Relaxed point defects in CdMg5Sn6As12 (I-4)

Each is one defect in a periodic cell, named by the atoms that it adds and removes. Nearby atoms may have rearranged, and its site needn't be the most stable one. Unless it was free, the lattice is the bulk crystal's, which may come from another functional.

One interstitial Sn atom (As48Cd4Mg20Sn25, charge +1, atomic moments summing to 0.6 μB), relaxed in r2SCAN:
97
Lattice="0 12.1716 0 12.1716 6.0858 0 3.0429 -3.0429 -17.9386" pbc="T T T"
Cd 3.069 3.035 -17.909
Sn 6.062 6.105 -17.913
Cd 9.127 9.147 -17.922
Sn 12.181 12.177 -17.934
As 7.602 1.559 -16.49
As 10.665 4.655 -16.512
As 4.599 -1.541 -16.449
As 4.562 4.568 -16.387
As 7.604 7.621 -16.418
As 13.69 7.617 -16.418
As 10.661 10.66 -16.413
As 13.69 13.711 -16.409
Mg 3.034 -0.048 -15.021
Sn 12.199 3.187 -15.023
Mg 9.125 6.088 -14.979
Mg 9.079 12.189 -15.037
Sn 6.132 3.059 -14.935
Mg 3.055 6.113 -14.944
Sn 6.113 9.146 -14.903
Sn 12.148 9.114 -14.921
As 10.393 1.84 -13.706
As 4.599 1.423 -13.551
As 7.647 4.6 -13.429
As 13.778 4.565 -13.424
As 10.57 7.614 -13.442
As 4.487 7.666 -13.441
As 7.741 10.627 -13.441
As 13.674 10.698 -13.432
Sn 11.854 12.448 -12.26
Mg 3.229 2.9 -12.044
Sn 6.052 6.123 -12.003
Sn 12.165 6.098 -12.016
Sn 6.147 12.135 -12.002
Mg 9.079 3.126 -11.857
Mg 3.045 9.129 -11.862
Mg 9.172 9.129 -11.856
As 7.644 1.457 -10.454
Sn 13.549 10.565 -10.492
As 4.576 10.711 -10.456
As 10.749 10.706 -10.456
As 13.597 13.635 -10.508
As 4.548 4.571 -10.443
As 10.652 4.646 -10.44
As 7.585 7.586 -10.447
As 13.617 7.614 -10.404
Mg 3.062 0.038 -8.984
Sn 6.1 2.987 -8.953
Mg 9.045 6.047 -8.972
Sn 6.098 9.163 -8.96
Mg 9.189 12.167 -8.963
Sn 12.148 15.241 -8.96
Mg 3.109 6.182 -8.854
Sn 11.847 8.846 -8.623
As 4.538 1.498 -7.464
As 1.502 4.467 -7.453
As 7.614 4.531 -7.476
As 7.699 10.638 -7.484
As 1.582 10.656 -7.517
As 10.622 13.715 -7.475
As 4.582 7.664 -7.421
As 10.384 7.3 -7.144
Mg 6.122 12.156 -6.053
Mg 6.116 6.084 -6.015
Mg 12.174 12.187 -6.048
Sn 3.092 3.036 -5.907
Mg 12.249 5.975 -5.931
Sn 3.042 9.166 -5.919
Sn 9.132 15.221 -5.931
Sn 9.044 9.114 -5.819
As 1.542 1.462 -4.48
As 4.593 4.649 -4.476
As 1.53 7.538 -4.506
As 10.659 10.719 -4.502
As 4.563 10.763 -4.494
As 7.612 13.627 -4.505
As 10.659 4.594 -4.445
As 7.536 7.542 -4.391
Sn 6.107 3.044 -3.034
Mg 3.052 6.101 -2.96
Sn 12.177 9.135 -3.046
Sn 6.025 9.164 -2.995
Mg 9.148 12.201 -2.979
Sn 12.169 15.173 -3.006
Mg 9.15 6.098 -2.941
Mg 3.048 12.188 -2.934
As 7.576 10.708 -1.557
As 1.502 4.573 -1.534
As 7.62 4.552 -1.517
As 4.543 7.639 -1.485
As 10.678 7.641 -1.511
As 1.505 10.635 -1.524
As 4.59 13.719 -1.511
As 10.669 13.676 -1.475
Sn 9.13 9.208 -0.071
Sn 3.034 3.062 -0.033
Cd 6.119 6.113 -0.034
Cd 0.007 12.162 -0.006

As in place of one Cd atom (As49Cd3Mg20Sn24, charge +3), relaxed in r2SCAN:
96
Lattice="0 12.1716 0 12.1716 6.0858 0 3.0429 -3.0429 -17.9386" pbc="T T T"
Cd 9.037 3.028 -17.931
Cd 9.228 9.141 -17.928
Sn 6.111 6.09 -17.847
Sn 12.151 6.082 -17.846
As 4.488 -1.603 -16.484
As 13.767 13.778 -16.477
As 7.54 1.48 -16.417
As 4.575 4.526 -16.427
As 10.625 4.52 -16.418
As 7.633 7.656 -16.419
As 13.682 7.651 -16.427
As 10.717 10.695 -16.414
Mg 2.946 0.001 -14.971
Mg 3.137 6.087 -14.969
Mg 9.128 12.175 -14.987
Sn 6.08 3.023 -14.875
Mg 9.126 6.086 -14.948
Sn 6.074 9.044 -14.855
Sn 12.174 9.147 -14.873
Sn 12.183 3.136 -14.85
As 4.487 1.471 -13.479
As 7.632 10.653 -13.488
As 13.769 10.698 -13.482
As 10.63 13.693 -13.487
As 7.676 4.545 -13.443
As 13.772 4.586 -13.379
As 4.484 7.598 -13.386
As 10.578 7.624 -13.442
Sn 6.101 6.06 -11.956
Sn 6.077 12.161 -11.975
Sn 12.183 12.179 -11.976
Mg 3.041 3.045 -11.949
Mg 9.156 3.033 -11.912
Sn 12.15 6.117 -11.945
Mg 9.099 9.137 -11.911
Mg 3.045 9.134 -11.837
As 7.626 1.474 -10.477
As 4.555 4.573 -10.466
As 13.692 7.617 -10.461
As 10.628 10.703 -10.478
As 10.646 4.589 -10.442
As 7.61 7.576 -10.448
As 4.57 10.693 -10.425
As 13.701 13.645 -10.436
Mg 3.03 0.026 -8.983
Sn 6.094 3.028 -8.992
Mg 3.064 6.077 -8.96
Mg 9.126 6.082 -8.972
Sn 12.159 9.166 -8.98
Mg 9.112 12.159 -8.958
Sn 12.17 15.195 -8.964
Sn 6.088 9.123 -8.949
As 4.537 1.52 -7.501
As 1.54 4.599 -7.476
As 7.632 4.559 -7.502
As 4.549 7.594 -7.456
As 10.611 7.624 -7.511
As 1.563 10.644 -7.51
As 7.625 10.652 -7.451
As 10.622 13.661 -7.477
Mg 12.171 6.089 -6.113
Sn 3.066 3.073 -5.999
Mg 6.124 6.084 -6.02
Sn 3.041 9.136 -5.965
Sn 9.133 9.119 -5.957
Mg 6.045 12.165 -6.023
Mg 12.17 12.174 -5.985
Sn 9.103 15.185 -5.995
As 1.554 1.428 -4.574
As 10.62 4.657 -4.573
As 4.562 4.65 -4.5
As 1.515 7.6 -4.451
As 7.607 13.602 -4.505
As 7.648 7.539 -4.446
As 4.526 10.709 -4.448
As 10.658 10.661 -4.447
Sn 6.085 3.038 -3.09
Sn 12.268 9.09 -3.097
Sn 12.078 15.253 -3.095
Mg 9.119 5.99 -2.967
Mg 3.04 6.098 -2.969
Sn 6.086 9.125 -3.038
Mg 9.13 12.159 -2.968
Mg 3.053 12.263 -2.971
As 1.5 4.546 -1.539
As 7.536 4.572 -1.518
As 10.731 7.529 -1.46
As 4.531 7.66 -1.51
As 7.64 10.593 -1.511
As 1.445 10.729 -1.459
As 4.636 13.678 -1.517
As 10.671 13.711 -1.538
Sn 3.062 3.036 -0.098
Sn 9.114 15.224 -0.092
As 0 -0.001 -0.003
Cd 12.173 12.172 -0.024

Mg in place of one As atom (As47Cd4Mg21Sn24, charge +1), relaxed in r2SCAN:
96
Lattice="0 12.1716 0 12.1716 6.0858 0 3.0429 -3.0429 -17.9386" pbc="T T T"
Sn 6.114 6.113 -17.918
Cd 9.004 9.114 -17.917
As 7.541 1.489 -16.522
As 4.564 4.563 -16.45
As 13.656 7.683 -16.501
As 10.644 10.628 -16.465
As 10.63 4.573 -16.397
As 13.681 13.702 -16.364
As 7.458 7.697 -16.325
Mg 6.024 -0.226 -15.178
Sn 6.175 3.128 -14.977
Mg 9.062 6.135 -14.991
Sn 5.626 9.086 -14.951
Mg 9.194 12.197 -14.996
Mg 2.723 0.109 -14.862
Sn 12.138 3.051 -14.883
Mg 3.035 6.037 -14.945
Sn 12.141 9.14 -14.91
As 4.62 1.397 -13.564
As 10.586 7.586 -13.465
As 7.601 10.579 -13.531
As 7.727 4.542 -13.421
As 13.751 4.492 -13.381
As 13.758 10.594 -13.448
As 10.602 13.675 -13.418
As 4.446 7.436 -13.304
Mg 3.054 2.95 -11.962
Sn 12.149 6.071 -11.969
Sn 12.196 12.139 -11.975
Mg 9.152 3.008 -11.873
Sn 6.111 6 -11.937
Mg 9.132 9.117 -11.946
Sn 6.169 12.09 -11.881
Mg 3.059 9.052 -11.844
As 4.579 4.471 -10.468
As 7.618 7.568 -10.473
As 13.7 7.552 -10.467
As 10.64 10.66 -10.475
As 7.64 1.473 -10.409
As 10.644 4.584 -10.435
As 4.557 10.654 -10.43
As 13.687 13.621 -10.415
Mg 3.051 0.003 -8.965
Mg 3.078 6.02 -8.995
Mg 9.137 6.099 -8.97
Sn 6.094 9.094 -8.959
Sn 12.179 9.127 -8.979
Sn 12.171 15.198 -8.954
Sn 6.087 2.994 -8.913
Mg 9.164 12.139 -8.943
As 1.56 4.561 -7.486
As 7.663 4.553 -7.497
As 4.534 7.577 -7.496
As 10.631 7.607 -7.488
As 1.568 10.645 -7.507
As 7.637 10.632 -7.494
As 10.618 13.696 -7.467
As 4.529 1.484 -7.443
Mg 6.124 6.088 -6.058
Mg 12.198 6.09 -6.063
Sn 3.055 9.133 -5.972
Sn 9.125 9.124 -5.96
Mg 6.114 12.154 -6.02
Mg 12.187 12.184 -6.039
Sn 3.047 3.046 -5.942
Sn 9.139 15.222 -5.931
As 1.516 1.46 -4.499
As 4.596 4.647 -4.532
As 10.667 4.669 -4.508
As 7.624 7.537 -4.483
As 1.53 7.576 -4.503
As 4.574 10.707 -4.502
As 10.607 10.754 -4.528
As 7.617 13.635 -4.488
Sn 12.175 9.207 -3.115
Sn 12.19 15.264 -3.051
Sn 6.082 3.056 -3.048
Mg 3.117 6.158 -3.027
Sn 6.096 9.136 -3.037
Mg 3.107 12.231 -2.977
Mg 9.178 6.123 -2.944
Mg 9.13 12.201 -2.933
As 1.525 4.654 -1.683
As 7.633 4.566 -1.541
As 4.599 7.633 -1.487
As 10.691 7.725 -1.504
As 1.574 10.686 -1.521
As 7.55 10.686 -1.494
As 10.692 13.748 -1.52
As 4.562 13.783 -1.498
Sn 2.711 2.92 -0.113
Cd 0.058 6.085 -0.086
Cd 12.002 18.129 -0.148
Cd 6.142 6.073 -0.021
Sn 9.071 9.155 0
Sn 9.132 15.22 -0.01

Mg in place of one As atom (As47Cd4Mg21Sn24, charge +3), relaxed in r2SCAN:
96
Lattice="0 12.1716 0 12.1716 6.0858 0 3.0429 -3.0429 -17.9386" pbc="T T T"
As 7.591 1.519 -16.494
As 4.557 4.575 -16.456
As 13.647 7.681 -16.492
As 10.655 10.621 -16.454
As 10.64 4.575 -16.384
As 7.532 7.658 -16.396
As 13.664 13.688 -16.359
Mg 6.029 -0.17 -15.133
Sn 6.142 3.156 -14.959
Mg 9.099 6.123 -14.964
Sn 5.875 9.066 -14.953
Mg 9.238 12.185 -14.979
Sn 12.137 3.043 -14.874
Mg 3.035 6.05 -14.95
Sn 12.152 9.146 -14.895
Mg 2.68 0.138 -14.814
As 4.606 1.412 -13.547
As 10.591 7.599 -13.453
As 7.613 10.616 -13.495
As 13.729 4.488 -13.364
As 7.709 4.564 -13.422
As 4.441 7.548 -13.382
As 13.762 10.611 -13.439
As 10.593 13.689 -13.404
Sn 6.093 6.053 -11.966
Sn 12.135 6.072 -11.952
Sn 12.19 12.148 -11.971
Mg 3.026 2.961 -11.942
Mg 9.139 3.023 -11.867
Mg 9.157 9.107 -11.907
Mg 3.051 9.087 -11.827
Sn 6.127 12.108 -11.834
As 4.559 4.513 -10.504
As 13.69 7.543 -10.456
As 7.599 7.583 -10.473
As 10.638 10.679 -10.464
As 7.631 1.489 -10.406
As 10.631 4.584 -10.424
As 4.54 10.653 -10.39
As 13.685 13.623 -10.422
Mg 3.069 6.028 -8.998
Mg 9.115 6.099 -8.972
Sn 12.17 9.124 -8.977
Sn 12.168 15.199 -8.955
Mg 3.025 0.002 -8.935
Sn 6.076 3.029 -8.936
Sn 6.088 9.093 -8.93
Mg 9.145 12.143 -8.937
As 4.521 1.511 -7.47
As 1.554 4.563 -7.501
As 7.637 4.565 -7.489
As 4.524 7.56 -7.487
As 10.616 7.603 -7.5
As 1.555 10.623 -7.481
As 7.638 10.63 -7.48
As 10.608 13.694 -7.472
Mg 12.171 6.08 -6.073
Mg 12.176 12.17 -6.057
Sn 3.033 3.046 -5.962
Mg 6.102 6.084 -6.036
Sn 3.048 9.102 -5.959
Sn 9.129 9.113 -5.958
Mg 6.088 12.16 -6.049
Sn 9.129 3.057 -5.948
As 1.514 1.445 -4.524
As 4.562 4.631 -4.504
As 10.652 4.658 -4.505
As 1.509 7.537 -4.492
As 7.623 7.524 -4.486
As 4.568 10.697 -4.518
As 10.627 10.735 -4.525
As 7.607 13.618 -4.508
Sn 6.112 3.068 -3.082
Sn 6.096 9.127 -3.063
Sn 12.158 9.142 -3.124
Sn 12.179 15.244 -3.065
Mg 3.091 6.13 -2.987
Mg 3.068 12.194 -3.013
Mg 9.13 12.184 -2.961
Mg 9.168 6.114 -2.944
As 1.471 4.592 -1.603
As 7.633 4.538 -1.533
As 4.592 7.628 -1.504
As 10.685 7.695 -1.489
As 1.558 10.668 -1.533
As 7.574 10.656 -1.527
As 4.598 13.702 -1.549
As 10.674 13.735 -1.538
Sn 2.993 3.044 -0.187
Cd 11.97 18.073 -0.166
Cd 0.012 6.114 -0.058
Cd 6.196 6.128 -0.075
Sn 3.058 9.138 -0.008
Sn 9.075 9.148 -0.001
Cd 6.051 12.149 -0.003
Sn 9.139 15.199 -0.003

Mg in place of one As atom (As47Cd4Mg21Sn24, charge -1), loosely relaxed in r2SCAN:
96
Lattice="0 12.1716 0 12.1716 6.0858 0 3.0429 -3.0429 -17.9386" pbc="T T T"
Sn 6.091 6.148 -17.88
Sn 12.122 12.156 -17.912
Mg 4.557 -1.686 -16.51
As 7.655 1.584 -16.486
As 13.646 7.717 -16.511
As 4.586 4.562 -16.411
As 10.685 4.57 -16.437
As 10.575 10.628 -16.425
As 13.645 13.653 -16.376
As 7.607 7.613 -16.335
Mg 9.129 6.042 -14.959
Mg 9.058 12.166 -14.978
Mg 2.686 0.083 -14.901
Sn 6.127 3.018 -14.947
Sn 12.126 3.011 -14.89
Mg 3.082 6.08 -14.93
Sn 12.12 9.154 -14.915
Sn 6.054 9.088 -14.731
As 4.535 1.387 -13.571
As 13.769 10.605 -13.455
As 7.691 4.499 -13.422
As 13.726 4.474 -13.379
As 10.598 7.571 -13.437
As 7.769 10.589 -13.356
As 10.56 13.644 -13.429
As 4.553 7.47 -13.306
Mg 3.09 2.944 -11.98
Sn 12.158 6.049 -11.951
Sn 6.131 12.112 -12.004
Sn 12.181 12.13 -11.996
Mg 9.135 2.993 -11.874
Sn 6.114 5.966 -11.905
Mg 3.092 9.054 -11.869
Mg 9.18 9.061 -11.831
As 13.717 7.555 -10.468
As 4.575 10.672 -10.463
As 13.691 13.621 -10.452
As 7.597 1.454 -10.447
As 4.557 4.482 -10.432
As 10.621 4.576 -10.427
As 7.621 7.514 -10.414
As 10.684 10.653 -10.432
Mg 3.065 -0.004 -8.983
Mg 3.055 6.041 -8.987
Sn 6.095 9.112 -8.98
Sn 12.223 9.127 -8.952
Mg 9.138 12.148 -8.984
Sn 12.174 15.195 -8.983
Sn 6.086 2.98 -8.928
Mg 9.149 6.074 -8.913
As 7.645 4.535 -7.482
As 4.511 7.615 -7.513
As 10.642 7.62 -7.471
As 7.638 10.646 -7.494
As 1.548 10.663 -7.527
As 10.627 13.681 -7.507
As 4.532 1.477 -7.441
As 1.59 4.559 -7.449
Mg 6.089 6.101 -6.095
Mg 12.204 6.107 -6.048
Sn 9.137 9.147 -5.953
Sn 3.037 9.161 -5.983
Mg 6.111 12.163 -6.009
Mg 12.196 12.203 -6.048
Sn 9.166 15.211 -5.956
Sn 3.081 3.041 -5.917
As 1.533 1.467 -4.481
As 4.621 4.65 -4.518
As 10.67 4.667 -4.524
As 1.527 7.605 -4.52
As 7.568 7.574 -4.537
As 4.522 10.762 -4.499
As 10.649 10.763 -4.522
As 7.659 13.628 -4.507
Sn 6.143 3.055 -3.067
Mg 3.099 6.172 -3.051
Sn 6.068 9.182 -3.062
Sn 12.208 9.211 -3.079
Mg 9.095 6.097 -3.039
Sn 12.211 15.311 -3.007
Mg 3.048 12.223 -2.895
Mg 9.168 12.21 -2.937
As 10.569 7.73 -1.659
As 1.564 4.671 -1.639
As 4.612 13.798 -1.551
As 7.621 4.585 -1.528
As 4.555 7.693 -1.524
As 7.555 10.711 -1.53
As 10.682 13.775 -1.51
As 1.46 10.785 -1.37
Sn 3.016 3.114 -0.051
Cd 0.069 6.131 -0.074
Cd 6.101 6.157 -0.049
Cd 11.809 6.151 -0.035
Sn 9.092 9.182 -0.037
Cd 5.982 12.173 -0.002

Mg in place of one As atom (As47Cd4Mg21Sn24, charge +2, atomic moments summing to 0.6 μB), relaxed in r2SCAN:
96
Lattice="0 12.1716 0 12.1716 6.0858 0 3.0429 -3.0429 -17.9386" pbc="T T T"
Sn 6.103 6.103 -17.934
Cd 9.039 9.113 -17.923
As 7.566 1.503 -16.51
As 4.56 4.563 -16.456
As 13.655 7.677 -16.494
As 10.656 10.62 -16.461
As 10.634 4.576 -16.39
As 7.488 7.676 -16.358
As 13.672 13.696 -16.363
Mg 6.031 -0.193 -15.151
Sn 6.158 3.138 -14.968
Mg 3.032 6.038 -14.954
Mg 9.079 6.131 -14.978
Mg 9.216 12.184 -14.993
Mg 2.717 0.1 -14.856
Sn 12.135 3.046 -14.879
Sn 5.749 9.069 -14.944
Sn 12.151 9.14 -14.901
As 4.609 1.403 -13.556
As 10.59 7.592 -13.459
As 7.602 10.592 -13.513
As 13.74 4.487 -13.373
As 7.718 4.551 -13.424
As 13.76 10.603 -13.443
As 10.595 13.679 -13.413
As 4.429 7.484 -13.335
Mg 3.039 2.955 -11.955
Sn 6.102 6.024 -11.953
Sn 12.146 6.075 -11.963
Sn 12.191 12.142 -11.974
Mg 9.149 3.017 -11.872
Mg 9.145 9.109 -11.926
Sn 6.147 12.101 -11.859
Mg 3.048 9.071 -11.828
As 4.57 4.489 -10.487
As 13.697 7.549 -10.461
As 7.608 7.573 -10.473
As 10.638 10.669 -10.47
As 7.639 1.481 -10.409
As 10.641 4.585 -10.433
As 4.551 10.654 -10.41
As 13.681 13.619 -10.414
Mg 3.041 0.003 -8.952
Mg 3.075 6.022 -8.996
Mg 9.13 6.099 -8.972
Sn 12.175 9.127 -8.979
Sn 12.169 15.199 -8.952
Sn 6.084 3.01 -8.924
Sn 6.092 9.093 -8.945
Mg 9.158 12.143 -8.94
As 4.527 1.497 -7.456
As 1.557 4.562 -7.492
As 7.653 4.559 -7.493
As 4.53 7.568 -7.491
As 10.625 7.607 -7.495
As 1.562 10.637 -7.495
As 7.639 10.632 -7.488
As 10.612 13.697 -7.466
Mg 12.185 6.086 -6.069
Sn 3.042 3.046 -5.952
Mg 6.117 6.088 -6.046
Sn 3.053 9.119 -5.967
Sn 9.128 9.12 -5.96
Mg 6.104 12.157 -6.033
Mg 12.182 12.179 -6.046
Sn 9.132 15.226 -5.934
As 1.514 1.454 -4.512
As 4.581 4.64 -4.519
As 10.66 4.666 -4.506
As 7.626 7.534 -4.483
As 1.521 7.56 -4.498
As 4.573 10.703 -4.51
As 10.614 10.749 -4.527
As 7.61 13.628 -4.492
Sn 6.094 3.065 -3.061
Sn 12.162 9.176 -3.124
Sn 12.185 15.257 -3.058
Mg 3.111 6.149 -3.009
Sn 6.098 9.134 -3.048
Mg 3.088 12.212 -2.998
Mg 9.176 6.121 -2.943
Mg 9.128 12.195 -2.942
As 1.495 4.63 -1.654
As 7.633 4.555 -1.537
As 4.598 7.634 -1.494
As 10.688 7.714 -1.496
As 1.566 10.679 -1.528
As 7.558 10.676 -1.505
As 4.576 13.741 -1.525
As 10.682 13.746 -1.53
Cd 11.986 18.102 -0.157
Sn 2.848 2.984 -0.145
Cd 0.03 6.098 -0.076
Cd 6.169 6.101 -0.045
Sn 9.071 9.154 0
Sn 9.135 15.211 -0.008

Cd in place of one As atom (As47Cd5Mg20Sn24, charge +1), relaxed in r2SCAN:
96
Lattice="0 12.1716 0 12.1716 6.0858 0 3.0429 -3.0429 -17.9386" pbc="T T T"
Sn 6.1 6.099 -17.901
Sn 12.111 6.14 -17.922
Cd 9.048 9.172 -17.908
Cd 4.807 -1.613 -16.519
As 7.58 1.514 -16.493
As 13.669 7.675 -16.471
As 4.583 4.551 -16.417
As 10.637 4.564 -16.419
As 7.538 7.657 -16.354
As 10.654 10.642 -16.423
As 13.659 13.678 -16.344
Mg 9.102 6.093 -14.963
Mg 9.052 12.122 -15.003
Sn 6.126 3.029 -14.937
Sn 12.103 3.032 -14.878
Mg 3.054 6.037 -14.939
Sn 12.157 9.143 -14.882
Mg 2.794 0.112 -14.839
Sn 5.949 8.926 -14.649
As 4.558 1.439 -13.513
As 7.698 4.514 -13.436
As 13.741 4.48 -13.405
As 10.592 7.59 -13.444
As 7.657 10.551 -13.436
As 13.763 10.615 -13.425
As 10.54 13.64 -13.449
As 4.447 7.392 -13.226
Sn 12.166 6.073 -11.97
Sn 6.122 12.113 -11.98
Sn 12.163 12.147 -11.986
Mg 3.08 2.971 -11.942
Mg 9.14 3.003 -11.881
Sn 6.127 5.941 -11.876
Mg 9.141 9.084 -11.866
Mg 3.044 9.077 -11.829
As 10.647 4.581 -10.452
As 13.704 7.566 -10.468
As 4.567 10.673 -10.453
As 7.614 1.453 -10.448
As 4.566 4.478 -10.401
As 7.618 7.529 -10.425
As 10.649 10.667 -10.445
As 13.669 13.623 -10.429
Mg 3.057 0.009 -8.987
Mg 3.06 6.052 -8.976
Sn 6.086 9.108 -8.974
Sn 12.191 9.131 -8.971
Mg 9.139 12.157 -8.958
Sn 12.17 15.205 -8.963
Sn 6.101 2.97 -8.916
Mg 9.159 6.075 -8.947
As 7.664 4.541 -7.491
As 1.566 4.565 -7.472
As 4.525 7.608 -7.491
As 10.636 7.616 -7.484
As 7.633 10.638 -7.498
As 1.556 10.674 -7.523
As 10.616 13.699 -7.481
As 4.53 1.477 -7.444
Mg 6.123 6.1 -6.076
Mg 12.198 6.105 -6.059
Sn 9.125 9.134 -5.967
Sn 3.05 9.177 -5.985
Mg 6.112 12.158 -6.023
Mg 12.181 12.194 -6.047
Sn 3.065 3.051 -5.945
Sn 9.156 15.227 -5.935
As 1.528 1.472 -4.497
As 4.613 4.652 -4.536
As 10.669 4.683 -4.503
As 1.52 7.616 -4.532
As 7.613 7.556 -4.491
As 4.564 10.742 -4.492
As 10.613 10.758 -4.529
As 7.641 13.63 -4.503
Sn 6.136 3.075 -3.077
Mg 3.133 6.216 -3.085
Sn 12.191 9.215 -3.123
Mg 9.165 6.135 -2.954
Sn 6.092 9.164 -3.044
Mg 3.088 12.245 -2.956
Sn 12.187 15.276 -3.047
Mg 9.141 12.205 -2.934
As 1.487 4.774 -1.732
As 7.628 4.595 -1.528
As 4.593 7.663 -1.506
As 10.672 7.763 -1.52
As 1.559 10.701 -1.49
As 7.551 10.706 -1.496
As 4.598 13.806 -1.536
As 10.679 13.765 -1.518
Sn 2.961 3.25 -0.241
Cd 11.878 5.918 -0.189
Cd 0.024 6.129 -0.039
Cd 6.086 6.089 -0.016
Sn 9.11 15.222 -0.003

Cd in place of one As atom (As47Cd5Mg20Sn24, charge +3), relaxed in r2SCAN:
96
Lattice="0 12.1716 0 12.1716 6.0858 0 3.0429 -3.0429 -17.9386" pbc="T T T"
As 7.61 1.54 -16.476
As 13.645 7.686 -16.48
As 4.568 4.577 -16.432
As 10.645 4.573 -16.388
As 7.567 7.654 -16.434
As 10.657 10.644 -16.43
As 13.662 13.691 -16.355
Cd 5.716 -0.441 -15.397
Mg 3.037 6.058 -14.952
Mg 9.106 6.12 -14.967
Mg 9.193 12.187 -14.973
Sn 12.132 3.04 -14.869
Sn 6.152 3.146 -14.942
Sn 12.15 9.149 -14.886
Mg 2.696 0.13 -14.824
Sn 6.049 8.956 -14.784
As 4.637 1.399 -13.558
As 13.734 4.487 -13.371
As 7.715 4.571 -13.417
As 10.595 7.594 -13.45
As 7.661 10.627 -13.446
As 13.763 10.62 -13.439
As 10.581 13.685 -13.406
As 4.438 7.536 -13.345
Mg 3.01 2.948 -11.955
Sn 12.14 6.065 -11.953
Sn 12.186 12.151 -11.97
Mg 9.142 3.028 -11.862
Sn 6.097 6.027 -11.937
Mg 9.182 9.076 -11.869
Mg 3.044 9.105 -11.809
Sn 6.136 12.118 -11.844
As 4.55 4.487 -10.501
As 13.691 7.539 -10.456
As 7.592 7.572 -10.455
As 10.647 10.681 -10.453
As 7.635 1.493 -10.403
As 10.636 4.585 -10.422
As 4.551 10.667 -10.392
As 13.685 13.623 -10.422
Mg 3.067 6.024 -9.003
Mg 9.122 6.093 -8.964
Sn 12.177 9.123 -8.972
Sn 12.169 15.198 -8.953
Mg 3.029 0.003 -8.936
Sn 6.079 3.022 -8.927
Sn 6.085 9.099 -8.927
Mg 9.144 12.146 -8.937
As 4.521 1.509 -7.463
As 1.558 4.564 -7.497
As 7.636 4.568 -7.488
As 4.517 7.567 -7.493
As 10.618 7.606 -7.497
As 1.553 10.631 -7.484
As 7.639 10.632 -7.48
As 10.607 13.696 -7.474
Mg 12.171 6.082 -6.071
Mg 12.174 12.172 -6.061
Sn 3.037 3.05 -5.958
Sn 9.129 3.057 -5.951
Mg 6.096 6.09 -6.045
Sn 3.043 9.111 -5.964
Sn 9.128 9.117 -5.957
Mg 6.088 12.157 -6.046
As 1.516 1.45 -4.521
As 4.565 4.642 -4.508
As 10.647 4.662 -4.507
As 1.505 7.547 -4.501
As 7.614 7.531 -4.491
As 4.561 10.704 -4.514
As 10.628 10.739 -4.526
As 7.612 13.616 -4.514
Sn 6.117 3.069 -3.099
Sn 6.088 9.133 -3.064
Sn 12.158 9.144 -3.127
Sn 12.172 15.246 -3.068
Mg 3.083 6.141 -3.001
Mg 9.157 6.12 -2.953
Mg 3.059 12.196 -3.005
Mg 9.132 12.186 -2.96
As 1.444 4.636 -1.613
As 4.608 13.711 -1.556
As 7.632 4.537 -1.539
As 4.585 7.632 -1.506
As 10.674 7.705 -1.5
As 1.546 10.672 -1.529
As 7.572 10.659 -1.529
As 10.67 13.738 -1.536
Sn 3.085 3.181 -0.26
Cd 11.935 18.068 -0.184
Cd 6.202 6.135 -0.087
Sn 3.041 9.134 -0.01
Sn 9.076 9.157 0.001
Cd 6.09 12.19 -0.006
Cd 12.171 12.228 -0.026
Sn 9.137 15.205 0

Cd in place of one As atom (As47Cd5Mg20Sn24, charge -1), relaxed in r2SCAN:
96
Lattice="0 12.1716 0 12.1716 6.0858 0 3.0429 -3.0429 -17.9386" pbc="T T T"
Cd 14.871 3.163 -17.923
Sn 6.093 6.147 -17.883
Sn 12.13 12.164 -17.916
As 7.66 1.589 -16.482
As 13.645 7.704 -16.496
Cd 4.573 -1.627 -16.437
As 4.586 4.561 -16.412
As 10.694 4.566 -16.435
As 10.593 10.633 -16.427
As 13.646 13.658 -16.375
As 7.63 7.598 -16.345
Mg 2.734 -0.046 -15.025
Mg 9.135 6.028 -14.956
Mg 9.066 12.166 -14.981
Sn 6.115 3.007 -14.944
Sn 12.13 3.009 -14.879
Mg 3.081 6.084 -14.933
Sn 12.128 9.147 -14.91
Sn 6.105 9.081 -14.733
As 4.507 1.355 -13.605
As 13.771 10.607 -13.453
As 7.681 4.494 -13.422
As 13.72 4.488 -13.38
As 10.589 7.577 -13.436
As 10.557 13.645 -13.426
As 4.559 7.485 -13.321
As 7.787 10.601 -13.338
Mg 3.088 2.924 -11.998
Sn 12.159 6.06 -11.958
Sn 6.117 12.118 -12.015
Sn 12.182 12.132 -11.996
Mg 9.132 2.996 -11.873
Sn 6.104 5.968 -11.912
Mg 3.086 9.061 -11.882
Mg 9.181 9.06 -11.816
As 7.589 1.454 -10.451
As 13.712 7.56 -10.463
As 4.57 10.673 -10.467
As 13.695 13.623 -10.456
As 4.549 4.472 -10.444
As 10.625 4.582 -10.433
As 7.611 7.512 -10.412
As 10.688 10.656 -10.425
Mg 3.062 -0.002 -8.983
Mg 3.054 6.036 -8.994
Sn 6.087 9.114 -8.981
Mg 9.132 12.15 -8.986
Sn 12.177 15.199 -8.99
Sn 6.086 2.983 -8.932
Mg 9.149 6.074 -8.918
Sn 12.224 9.133 -8.946
As 7.646 4.538 -7.482
As 4.503 7.614 -7.514
As 10.641 7.622 -7.474
As 7.634 10.646 -7.496
As 1.546 10.664 -7.524
As 10.628 13.684 -7.514
As 4.53 1.482 -7.443
As 1.589 4.567 -7.442
Mg 6.083 6.1 -6.096
Mg 12.202 6.108 -6.047
Sn 9.135 9.148 -5.955
Sn 3.032 9.162 -5.976
Mg 6.108 12.164 -6.013
Mg 12.192 12.212 -6.039
Sn 9.17 15.211 -5.96
Sn 3.079 3.043 -5.915
As 1.532 1.467 -4.481
As 4.614 4.655 -4.513
As 10.666 4.671 -4.519
As 1.509 7.624 -4.494
As 7.566 7.573 -4.54
As 4.524 10.76 -4.498
As 10.648 10.761 -4.522
As 7.661 13.63 -4.515
Sn 6.143 3.053 -3.073
Sn 6.068 9.179 -3.061
Sn 12.203 9.207 -3.074
Mg 9.089 6.1 -3.032
Mg 3.086 6.169 -3.04
Sn 12.194 15.324 -2.986
Mg 3.043 12.215 -2.896
Mg 9.162 12.208 -2.944
As 10.567 7.725 -1.652
As 1.555 4.664 -1.627
As 4.617 13.788 -1.561
As 7.615 4.582 -1.528
As 4.556 7.69 -1.526
As 7.554 10.709 -1.534
As 10.677 13.767 -1.507
As 1.456 10.79 -1.36
Sn 3.037 3.109 -0.058
Cd 0.058 6.121 -0.058
Cd 6.105 6.161 -0.045
Sn 9.092 9.187 -0.039
Cd 5.993 12.179 -0.001
